Relaxed structures from a DFT study of Rh(cod)Cp adsorbed on Rh(111) precovered with 10.2 H per nm²

They can include metastable forms and reference structures, such as a clean host or a free molecule. Learned potentials proposed many of the starting structures, and made any amorphous part.

A slab (C13H33Rh101), relaxed in rev-vdW-DF2 with the first 50 atoms held:
147
Lattice="13.4753 0 0 -6.7377 11.67 0 0 0 27.5" pbc="T T F"
Rh 0 1.556 6
Rh 2.695 1.556 6
Rh 5.39 1.556 6
Rh 8.085 1.556 6
Rh 10.78 1.556 6
Rh -1.347 3.89 6
Rh 1.348 3.89 6
Rh 4.043 3.89 6
Rh 6.738 3.89 6
Rh 9.433 3.89 6
Rh -2.695 6.224 6
Rh 0 6.224 6
Rh 2.695 6.224 6
Rh 5.39 6.224 6
Rh 8.085 6.224 6
Rh -4.043 8.558 6
Rh -1.347 8.558 6
Rh 1.348 8.558 6
Rh 4.043 8.558 6
Rh 6.738 8.558 6
Rh -5.39 10.892 6
Rh -2.695 10.892 6
Rh 0 10.892 6
Rh 2.695 10.892 6
Rh 5.39 10.892 6
Rh 1.348 0.778 8.2
Rh 4.043 0.778 8.2
Rh 6.738 0.778 8.2
Rh 9.433 0.778 8.2
Rh 12.128 0.778 8.2
Rh 0 3.112 8.2
Rh 2.695 3.112 8.2
Rh 5.39 3.112 8.2
Rh 8.085 3.112 8.2
Rh 10.78 3.112 8.2
Rh -1.347 5.446 8.2
Rh 1.348 5.446 8.2
Rh 4.043 5.446 8.2
Rh 6.738 5.446 8.2
Rh 9.433 5.446 8.2
Rh -2.695 7.78 8.2
Rh 0 7.78 8.2
Rh 2.695 7.78 8.2
Rh 5.39 7.78 8.2
Rh 8.085 7.78 8.2
Rh -4.043 10.114 8.2
Rh -1.347 10.114 8.2
Rh 1.348 10.114 8.2
Rh 4.043 10.114 8.2
Rh 6.738 10.114 8.2
Rh -0.001 0.004 10.361
Rh 2.693 0.003 10.367
Rh 5.388 0.004 10.36
Rh 8.086 0.008 10.366
Rh 10.773 0.007 10.367
Rh 1.35 2.336 10.368
Rh 4.039 2.339 10.371
Rh 6.746 2.329 10.387
Rh 9.431 2.331 10.37
Rh 12.117 2.328 10.385
Rh -2.696 4.67 10.36
Rh 0.001 4.669 10.361
Rh 2.696 4.669 10.368
Rh 5.386 4.671 10.37
Rh 8.082 4.671 10.36
Rh -4.044 7.003 10.375
Rh -1.349 7.003 10.37
Rh 1.348 7.003 10.363
Rh 4.044 7.001 10.37
Rh 6.736 7.002 10.375
Rh -2.696 9.336 10.367
Rh -0.001 9.338 10.361
Rh 2.694 9.341 10.37
Rh 5.389 9.337 10.363
Rh 8.083 9.336 10.369
Rh 9.428 3.886 12.509
Rh 0.003 10.904 12.521
Rh 5.373 10.907 12.528
Rh -0.025 1.551 12.57
Rh 2.685 1.552 12.611
Rh 5.401 1.551 12.566
Rh 10.79 1.565 12.646
Rh -1.351 3.892 12.556
Rh 1.338 3.925 12.576
Rh 4.023 3.902 12.609
Rh 6.74 3.885 12.555
Rh -2.699 6.219 12.611
Rh 0.023 6.218 12.57
Rh 2.661 6.223 12.578
Rh 5.376 6.234 12.61
Rh 8.079 6.215 12.611
Rh -4.048 8.595 12.567
Rh -1.351 8.576 12.603
Rh 1.345 8.586 12.564
Rh 4.03 8.597 12.566
Rh 6.729 8.58 12.604
Rh -5.381 10.893 12.572
Rh -2.715 10.894 12.576
Rh 2.69 10.896 12.56
Rh 8.061 1.564 12.665
H 1.332 0.765 13.569
H 4.042 0.771 13.567
H -0.042 3.106 13.555
H 2.678 3.133 13.573
H 5.42 3.091 13.558
H -1.342 5.438 13.562
H 6.734 5.442 13.573
H 9.432 5.431 13.57
H 4.011 5.454 13.579
H -2.705 7.803 13.562
H 0.016 7.79 13.552
H 2.675 7.827 13.553
H 5.373 7.809 13.566
H 8.08 7.8 13.559
H -1.35 10.125 13.558
H 6.731 10.131 13.558
C 10.173 2.044 14.73
C 8.7 2.065 14.735
C 2.663 11.437 14.663
C 10.587 0.641 14.798
C 8.235 0.675 14.754
H 11.598 0.287 15.002
H 7.225 0.353 15.009
H 8.113 2.929 15.045
H 10.784 2.892 15.04
H 2.639 10.426 15.086
Rh 9.439 1.009 16.718
H 11.893 1.797 17.387
H 7.035 0.312 17.637
H 7.586 2.653 17.703
H 4.63 11.145 17.709
C 11.022 1.57 18.014
C 10.718 0.199 18.214
C 7.955 0.589 18.167
C 8.269 1.972 18.223
H 10.752 3.643 18.37
H 1.503 10.229 18.716
C 10.591 2.702 18.919
C 1.713 11.22 19.149
C 9.107 2.604 19.323
C 3.225 11.337 19.424
H 8.723 3.612 19.537
H 3.624 10.348 19.689
H 11.242 2.753 19.812
H 1.137 11.27 20.093
H 10.154 0.316 20.292
H 8.992 2.029 20.254

A slab (C13H33Rh101), relaxed in rev-vdW-DF2 with the first 50 atoms held:
147
Lattice="13.4753 0 0 -6.7377 11.67 0 0 0 27.5" pbc="T T F"
Rh 0 1.556 6
Rh 2.695 1.556 6
Rh 5.39 1.556 6
Rh 8.085 1.556 6
Rh 10.78 1.556 6
Rh -1.347 3.89 6
Rh 1.348 3.89 6
Rh 4.043 3.89 6
Rh 6.738 3.89 6
Rh 9.433 3.89 6
Rh -2.695 6.224 6
Rh 0 6.224 6
Rh 2.695 6.224 6
Rh 5.39 6.224 6
Rh 8.085 6.224 6
Rh -4.043 8.558 6
Rh -1.347 8.558 6
Rh 1.348 8.558 6
Rh 4.043 8.558 6
Rh 6.738 8.558 6
Rh -5.39 10.892 6
Rh -2.695 10.892 6
Rh 0 10.892 6
Rh 2.695 10.892 6
Rh 5.39 10.892 6
Rh 1.348 0.778 8.2
Rh 4.043 0.778 8.2
Rh 6.738 0.778 8.2
Rh 9.433 0.778 8.2
Rh 12.128 0.778 8.2
Rh 0 3.112 8.2
Rh 2.695 3.112 8.2
Rh 5.39 3.112 8.2
Rh 8.085 3.112 8.2
Rh 10.78 3.112 8.2
Rh -1.347 5.446 8.2
Rh 1.348 5.446 8.2
Rh 4.043 5.446 8.2
Rh 6.738 5.446 8.2
Rh 9.433 5.446 8.2
Rh -2.695 7.78 8.2
Rh 0 7.78 8.2
Rh 2.695 7.78 8.2
Rh 5.39 7.78 8.2
Rh 8.085 7.78 8.2
Rh -4.043 10.114 8.2
Rh -1.347 10.114 8.2
Rh 1.348 10.114 8.2
Rh 4.043 10.114 8.2
Rh 6.738 10.114 8.2
Rh 10.776 4.671 10.349
Rh 0.003 0.003 10.364
Rh 2.694 0.001 10.378
Rh 5.386 0.003 10.363
Rh 8.088 0.007 10.364
Rh 10.776 0.007 10.366
Rh 1.351 2.334 10.368
Rh 4.038 2.338 10.371
Rh 6.744 2.329 10.385
Rh 9.429 2.329 10.369
Rh 12.115 2.324 10.386
Rh 0.002 4.667 10.351
Rh 2.698 4.668 10.368
Rh 5.386 4.671 10.37
Rh 8.08 4.671 10.359
Rh -1.35 7.006 10.362
Rh 1.352 7.004 10.361
Rh 4.045 7.002 10.37
Rh 6.737 7.004 10.377
Rh 9.428 7.007 10.373
Rh -5.389 9.338 10.379
Rh -2.699 9.339 10.377
Rh -0.001 9.339 10.361
Rh 2.695 9.341 10.37
Rh 5.391 9.337 10.364
Rh -1.356 3.923 12.527
Rh 9.443 3.891 12.507
Rh -0.002 6.2 12.54
Rh 0.007 10.899 12.52
Rh 5.37 10.906 12.523
Rh -0.028 1.564 12.569
Rh 2.683 1.571 12.611
Rh 5.403 1.555 12.565
Rh 1.325 3.937 12.577
Rh 4.021 3.905 12.609
Rh 6.743 3.884 12.552
Rh -2.668 6.201 12.571
Rh 2.659 6.225 12.579
Rh 5.376 6.23 12.612
Rh 8.084 6.211 12.611
Rh -4.047 8.559 12.598
Rh -1.337 8.551 12.604
Rh 1.347 8.582 12.565
Rh 4.027 8.597 12.566
Rh 6.716 8.571 12.606
Rh -5.408 10.91 12.611
Rh -2.686 10.907 12.609
Rh 2.688 10.897 12.557
Rh 8.063 1.566 12.652
Rh 10.792 1.569 12.663
H -0.055 3.14 13.549
H 1.316 0.79 13.579
H 4.053 0.791 13.575
H 2.671 3.144 13.575
H 5.424 3.094 13.557
H 6.741 5.433 13.573
H 9.462 5.421 13.556
H 4.008 5.453 13.58
H -2.683 7.761 13.56
H 0.011 7.767 13.55
H 2.675 7.827 13.556
H 5.366 7.805 13.572
H 8.072 7.781 13.569
H -4.046 10.122 13.569
H -1.324 10.119 13.561
H 6.707 10.133 13.568
C 8.676 2.049 14.729
C 10.149 2.065 14.734
C 2.704 11.438 14.657
C 8.257 0.647 14.787
C 10.611 0.673 14.758
H 7.246 0.297 14.998
H 11.622 0.348 15.004
H 8.069 2.897 15.046
H 10.736 2.927 15.049
H 2.721 10.427 15.078
Rh 9.425 0.979 16.714
H 11.577 2.344 17.497
H 0.514 11.339 17.522
H 7.189 2.071 17.66
H 4.918 11.627 17.75
C 8.051 0.154 18.096
C 10.771 1.884 18.083
C 10.822 0.474 18.239
C 8.004 1.568 18.194
H 9.976 3.81 18.483
H 2.09 9.916 18.607
C 10.04 2.84 19
C 2.028 10.912 19.071
C 8.617 2.357 19.341
C 3.451 11.401 19.407
H 7.98 3.226 19.561
H 4.079 10.536 19.666
H 10.627 3.02 19.921
H 1.427 10.784 19.992
H 10.18 0.379 20.297
H 8.621 1.741 20.253

A slab (C13H33Rh101), relaxed in rev-vdW-DF2 with the first 50 atoms held:
147
Lattice="13.4753 0 0 -6.7377 11.67 0 0 0 27.5" pbc="T T F"
Rh 0 1.556 6
Rh 2.695 1.556 6
Rh 5.39 1.556 6
Rh 8.085 1.556 6
Rh 10.78 1.556 6
Rh -1.347 3.89 6
Rh 1.348 3.89 6
Rh 4.043 3.89 6
Rh 6.738 3.89 6
Rh 9.433 3.89 6
Rh -2.695 6.224 6
Rh 0 6.224 6
Rh 2.695 6.224 6
Rh 5.39 6.224 6
Rh 8.085 6.224 6
Rh -4.043 8.558 6
Rh -1.347 8.558 6
Rh 1.348 8.558 6
Rh 4.043 8.558 6
Rh 6.738 8.558 6
Rh -5.39 10.892 6
Rh -2.695 10.892 6
Rh 0 10.892 6
Rh 2.695 10.892 6
Rh 5.39 10.892 6
Rh 1.348 0.778 8.2
Rh 4.043 0.778 8.2
Rh 6.738 0.778 8.2
Rh 9.433 0.778 8.2
Rh 12.128 0.778 8.2
Rh 0 3.112 8.2
Rh 2.695 3.112 8.2
Rh 5.39 3.112 8.2
Rh 8.085 3.112 8.2
Rh 10.78 3.112 8.2
Rh -1.347 5.446 8.2
Rh 1.348 5.446 8.2
Rh 4.043 5.446 8.2
Rh 6.738 5.446 8.2
Rh 9.433 5.446 8.2
Rh -2.695 7.78 8.2
Rh 0 7.78 8.2
Rh 2.695 7.78 8.2
Rh 5.39 7.78 8.2
Rh 8.085 7.78 8.2
Rh -4.043 10.114 8.2
Rh -1.347 10.114 8.2
Rh 1.348 10.114 8.2
Rh 4.043 10.114 8.2
Rh 6.738 10.114 8.2
Rh 8.081 -0.001 10.364
Rh 13.472 0 10.368
Rh 1.349 2.334 10.362
Rh 4.055 2.325 10.386
Rh 6.721 2.324 10.394
Rh 9.428 2.335 10.362
Rh 12.126 2.333 10.355
Rh 0 4.67 10.362
Rh 2.694 4.67 10.361
Rh 5.391 4.664 10.365
Rh 8.082 4.67 10.368
Rh 10.777 4.668 10.361
Rh -1.348 7.009 10.366
Rh 1.347 7.001 10.367
Rh 4.043 7.004 10.367
Rh 6.737 7.002 10.374
Rh 9.431 7 10.363
Rh -2.697 9.344 10.36
Rh 0.004 9.343 10.366
Rh 2.697 9.336 10.364
Rh 5.39 9.337 10.377
Rh 8.081 9.338 10.363
Rh -4.038 11.668 10.367
Rh -1.351 11.667 10.374
Rh 4.043 11.668 10.369
Rh 2.674 1.557 12.543
Rh 8.094 1.557 12.544
Rh -1.353 3.869 12.541
Rh -4.019 8.571 12.53
Rh -1.379 8.564 12.528
Rh -0.017 1.603 12.572
Rh 10.786 1.601 12.574
Rh 1.324 3.894 12.57
Rh 4.031 3.923 12.564
Rh 6.728 3.901 12.593
Rh 9.458 3.887 12.57
Rh -2.701 6.238 12.575
Rh -0.016 6.222 12.608
Rh 2.711 6.21 12.573
Rh 5.359 6.217 12.571
Rh 8.094 6.238 12.609
Rh 1.334 8.587 12.567
Rh 4.026 8.557 12.601
Rh 6.747 8.572 12.607
Rh -5.378 10.887 12.565
Rh -2.721 10.884 12.576
Rh 0.007 10.891 12.57
Rh 2.664 10.885 12.568
Rh 5.383 10.908 12.61
Rh 5.383 1.507 12.753
H 1.351 0.785 13.543
H 9.415 0.778 13.544
H 2.683 3.121 13.536
H 8.092 3.109 13.54
H -0.018 7.801 13.538
H 12.12 0.835 13.569
H 5.374 3.204 13.554
H -1.357 5.446 13.56
H 1.343 5.435 13.563
H 6.717 5.455 13.563
H 9.447 5.451 13.568
H 2.679 7.787 13.558
H 5.377 7.775 13.559
H 8.119 7.804 13.565
H 4.012 10.121 13.565
H 6.748 10.127 13.574
C 6.08 0.843 14.818
C -2.597 11.138 14.79
C -0.22 11.109 14.766
C 4.623 0.854 14.879
H -1.435 9.203 15.017
C -1.42 10.293 14.953
H 3.998 1.709 15.129
H 6.728 1.662 15.125
H -3.608 10.839 15.072
H 0.777 10.793 15.081
Rh -1.433 11.437 16.824
H -0.03 9.257 17.459
H -2.418 9.128 17.704
H 3.954 1.865 17.792
H 6.354 1.969 17.934
C -0.504 10.013 18.098
C 4.458 1.037 18.306
C -1.91 9.931 18.252
C 5.869 1.106 18.405
H 1.406 10.819 18.544
H 2.566 0.188 18.763
C 0.439 10.703 19.058
C 3.563 0.236 19.227
C 6.672 0.421 19.5
C -2.661 10.471 19.461
H -3.514 9.812 19.678
H 7.533 1.051 19.765
H 0.636 10.058 19.937
H 3.427 0.763 20.192
H -2.01 10.429 20.347
H 6.063 0.342 20.413

A slab (C13H33Rh101), relaxed in rev-vdW-DF2 with the first 50 atoms held:
147
Lattice="13.4753 0 0 -6.7377 11.67 0 0 0 27.5" pbc="T T F"
Rh 0 1.556 6
Rh 2.695 1.556 6
Rh 5.39 1.556 6
Rh 8.085 1.556 6
Rh 10.78 1.556 6
Rh -1.347 3.89 6
Rh 1.348 3.89 6
Rh 4.043 3.89 6
Rh 6.738 3.89 6
Rh 9.433 3.89 6
Rh -2.695 6.224 6
Rh 0 6.224 6
Rh 2.695 6.224 6
Rh 5.39 6.224 6
Rh 8.085 6.224 6
Rh -4.043 8.558 6
Rh -1.347 8.558 6
Rh 1.348 8.558 6
Rh 4.043 8.558 6
Rh 6.738 8.558 6
Rh -5.39 10.892 6
Rh -2.695 10.892 6
Rh 0 10.892 6
Rh 2.695 10.892 6
Rh 5.39 10.892 6
Rh 1.348 0.778 8.2
Rh 4.043 0.778 8.2
Rh 6.738 0.778 8.2
Rh 9.433 0.778 8.2
Rh 12.128 0.778 8.2
Rh 0 3.112 8.2
Rh 2.695 3.112 8.2
Rh 5.39 3.112 8.2
Rh 8.085 3.112 8.2
Rh 10.78 3.112 8.2
Rh -1.347 5.446 8.2
Rh 1.348 5.446 8.2
Rh 4.043 5.446 8.2
Rh 6.738 5.446 8.2
Rh 9.433 5.446 8.2
Rh -2.695 7.78 8.2
Rh 0 7.78 8.2
Rh 2.695 7.78 8.2
Rh 5.39 7.78 8.2
Rh 8.085 7.78 8.2
Rh -4.043 10.114 8.2
Rh -1.347 10.114 8.2
Rh 1.348 10.114 8.2
Rh 4.043 10.114 8.2
Rh 6.738 10.114 8.2
Rh 0.002 0.003 10.361
Rh 2.69 0.003 10.373
Rh 5.386 0.005 10.353
Rh 8.092 0.008 10.365
Rh 10.777 0.009 10.367
Rh 1.35 2.336 10.368
Rh 4.038 2.339 10.372
Rh 6.746 2.33 10.383
Rh 9.432 2.331 10.369
Rh 12.116 2.328 10.389
Rh -2.695 4.67 10.36
Rh 0.002 4.669 10.361
Rh 2.696 4.668 10.368
Rh 5.387 4.671 10.37
Rh 8.083 4.67 10.359
Rh -4.045 7.004 10.376
Rh -1.35 7 10.368
Rh 1.349 7.001 10.362
Rh 4.044 7.002 10.369
Rh 6.736 7.003 10.376
Rh -5.391 9.337 10.378
Rh -2.701 9.336 10.367
Rh 0 9.336 10.353
Rh 2.696 9.341 10.369
Rh 5.39 9.337 10.363
Rh 9.428 3.884 12.511
Rh -0.02 10.887 12.5
Rh 5.37 10.903 12.523
Rh 5.407 1.538 12.562
Rh -0.022 1.557 12.566
Rh 2.688 1.564 12.615
Rh -1.351 3.894 12.556
Rh 1.341 3.928 12.579
Rh 4.025 3.902 12.609
Rh 6.743 3.88 12.553
Rh -2.692 6.219 12.609
Rh 0.023 6.222 12.574
Rh 2.66 6.225 12.577
Rh 5.375 6.232 12.612
Rh 8.079 6.212 12.606
Rh -4.034 8.572 12.594
Rh -1.338 8.599 12.572
Rh 1.337 8.595 12.562
Rh 4.025 8.596 12.566
Rh 6.716 8.572 12.604
Rh -5.406 10.91 12.61
Rh -2.661 10.893 12.571
Rh 2.685 10.897 12.559
Rh 8.06 1.558 12.653
Rh 10.787 1.565 12.665
H 2.669 7.831 13.549
H 1.32 0.784 13.582
H 4.074 0.767 13.566
H -0.046 3.11 13.555
H 2.683 3.136 13.58
H 5.424 3.087 13.551
H -1.339 5.437 13.564
H 6.734 5.434 13.57
H 9.434 5.435 13.566
H 4.013 5.454 13.579
H -2.686 7.801 13.56
H 0.012 7.814 13.552
H 5.366 7.805 13.572
H 8.077 7.784 13.558
H -4.027 10.124 13.558
H 6.713 10.13 13.569
C 10.622 0.677 14.739
C 8.663 2.026 14.737
C 10.136 2.061 14.744
C 2.725 11.429 14.665
C 8.267 0.62 14.809
H 7.259 0.255 15.007
H 11.633 0.365 15.002
H 10.717 2.932 15.046
H 8.044 2.867 15.053
H 2.763 10.416 15.08
Rh 9.427 0.987 16.721
H 11.372 2.621 17.537
H 0.707 11.06 17.499
H 7.057 1.761 17.642
H 11.765 0.262 17.779
C 10.628 2.052 18.109
C 1.425 11.646 18.087
C 7.925 1.37 18.186
C 10.864 0.661 18.259
H 9.59 3.856 18.521
H 2.445 9.858 18.598
C 9.768 2.894 19.026
C 2.245 10.834 19.065
C 8.413 2.231 19.342
C 3.586 11.508 19.419
H 7.667 3.011 19.552
H 4.321 10.734 19.685
H 10.315 3.134 19.958
H 1.658 10.621 19.979
H 10.218 0.476 20.309
H 8.481 1.618 20.254

A slab (C13H33Rh101), relaxed in rev-vdW-DF2 with the first 50 atoms held:
147
Lattice="13.4753 0 0 -6.7377 11.67 0 0 0 27.5" pbc="T T F"
Rh 0 1.556 6
Rh 2.695 1.556 6
Rh 5.39 1.556 6
Rh 8.085 1.556 6
Rh 10.78 1.556 6
Rh -1.347 3.89 6
Rh 1.348 3.89 6
Rh 4.043 3.89 6
Rh 6.738 3.89 6
Rh 9.433 3.89 6
Rh -2.695 6.224 6
Rh 0 6.224 6
Rh 2.695 6.224 6
Rh 5.39 6.224 6
Rh 8.085 6.224 6
Rh -4.043 8.558 6
Rh -1.347 8.558 6
Rh 1.348 8.558 6
Rh 4.043 8.558 6
Rh 6.738 8.558 6
Rh -5.39 10.892 6
Rh -2.695 10.892 6
Rh 0 10.892 6
Rh 2.695 10.892 6
Rh 5.39 10.892 6
Rh 1.348 0.778 8.2
Rh 4.043 0.778 8.2
Rh 6.738 0.778 8.2
Rh 9.433 0.778 8.2
Rh 12.128 0.778 8.2
Rh 0 3.112 8.2
Rh 2.695 3.112 8.2
Rh 5.39 3.112 8.2
Rh 8.085 3.112 8.2
Rh 10.78 3.112 8.2
Rh -1.347 5.446 8.2
Rh 1.348 5.446 8.2
Rh 4.043 5.446 8.2
Rh 6.738 5.446 8.2
Rh 9.433 5.446 8.2
Rh -2.695 7.78 8.2
Rh 0 7.78 8.2
Rh 2.695 7.78 8.2
Rh 5.39 7.78 8.2
Rh 8.085 7.78 8.2
Rh -4.043 10.114 8.2
Rh -1.347 10.114 8.2
Rh 1.348 10.114 8.2
Rh 4.043 10.114 8.2
Rh 6.738 10.114 8.2
Rh 2.696 -0.001 10.356
Rh 5.391 0 10.364
Rh 8.084 0 10.367
Rh 1.344 2.337 10.35
Rh 4.045 2.337 10.362
Rh 6.737 2.335 10.366
Rh 9.429 2.335 10.363
Rh 12.125 2.333 10.358
Rh 0.002 4.669 10.369
Rh 2.697 4.672 10.37
Rh 5.393 4.672 10.364
Rh 8.084 4.671 10.365
Rh 10.775 4.672 10.363
Rh -4.042 7.001 10.373
Rh -1.351 7.003 10.366
Rh 1.349 7.003 10.367
Rh 4.044 7.003 10.371
Rh 6.738 7.003 10.368
Rh -2.696 9.334 10.366
Rh -0.001 9.336 10.367
Rh 2.695 9.335 10.366
Rh 5.39 9.331 10.364
Rh 8.085 9.331 10.365
Rh 4.041 11.668 10.364
Rh 6.736 11.669 10.368
Rh 2.658 1.567 12.532
Rh -1.357 3.863 12.539
Rh -5.367 10.911 12.548
Rh 5.398 1.546 12.571
Rh 8.06 1.547 12.575
Rh 0.018 1.584 12.563
Rh 10.78 1.589 12.569
Rh 1.345 3.85 12.564
Rh 4.026 3.881 12.569
Rh 6.732 3.91 12.58
Rh 9.444 3.882 12.57
Rh -2.692 6.221 12.611
Rh -0.007 6.242 12.57
Rh 2.684 6.225 12.605
Rh 5.408 6.21 12.575
Rh 8.055 6.211 12.576
Rh -4.046 8.594 12.579
Rh -1.336 8.556 12.569
Rh 1.324 8.556 12.574
Rh 4.034 8.595 12.575
Rh 6.736 8.566 12.603
Rh -2.731 10.893 12.579
Rh -0.009 10.919 12.575
Rh 2.708 10.887 12.574
Rh 5.369 10.889 12.57
H 4.015 0.783 13.539
H 9.43 0.783 13.547
H 12.078 0.757 13.523
H 5.39 3.102 13.55
H -1.337 5.43 13.546
H 1.338 5.487 13.543
H -1.356 10.125 13.548
H 6.732 10.136 13.548
H 8.085 3.111 13.553
H 4.037 5.431 13.558
H 9.421 5.429 13.562
H -2.685 7.799 13.56
H 2.672 7.797 13.559
H 5.387 7.791 13.555
H 8.079 7.787 13.56
H 1.337 10.126 13.551
H -0.169 1.873 14.797
H 1.267 3.812 14.865
H 11.132 3.473 15.341
H -5.031 11.62 15.28
H 3.562 3.65 15.443
C 0.67 1.843 15.524
C 1.521 2.981 15.555
H 3.396 1.954 15.861
H -0.952 5.722 15.885
C 1.043 0.462 16.011
C 2.96 2.949 16.044
H -6.618 11.532 16.053
C -1.964 3.76 16.323
C -1.235 4.964 16.611
Rh 0.052 3.116 17.104
H 2.785 0.585 17.325
C 1.689 0.513 17.407
C 11.316 3.041 17.541
C 3.043 3.336 17.531
H 3.157 4.428 17.607
H 10.763 2.114 17.66
H -5.252 11.241 17.937
H 3.946 2.898 18.001
C -0.934 4.971 17.993
C 1.158 1.68 18.234
C 1.799 2.95 18.304
H -0.384 5.741 18.526
C -1.469 3.762 18.567
H 0.55 1.394 19.099
H 1.649 3.524 19.226
H -1.418 3.484 19.617
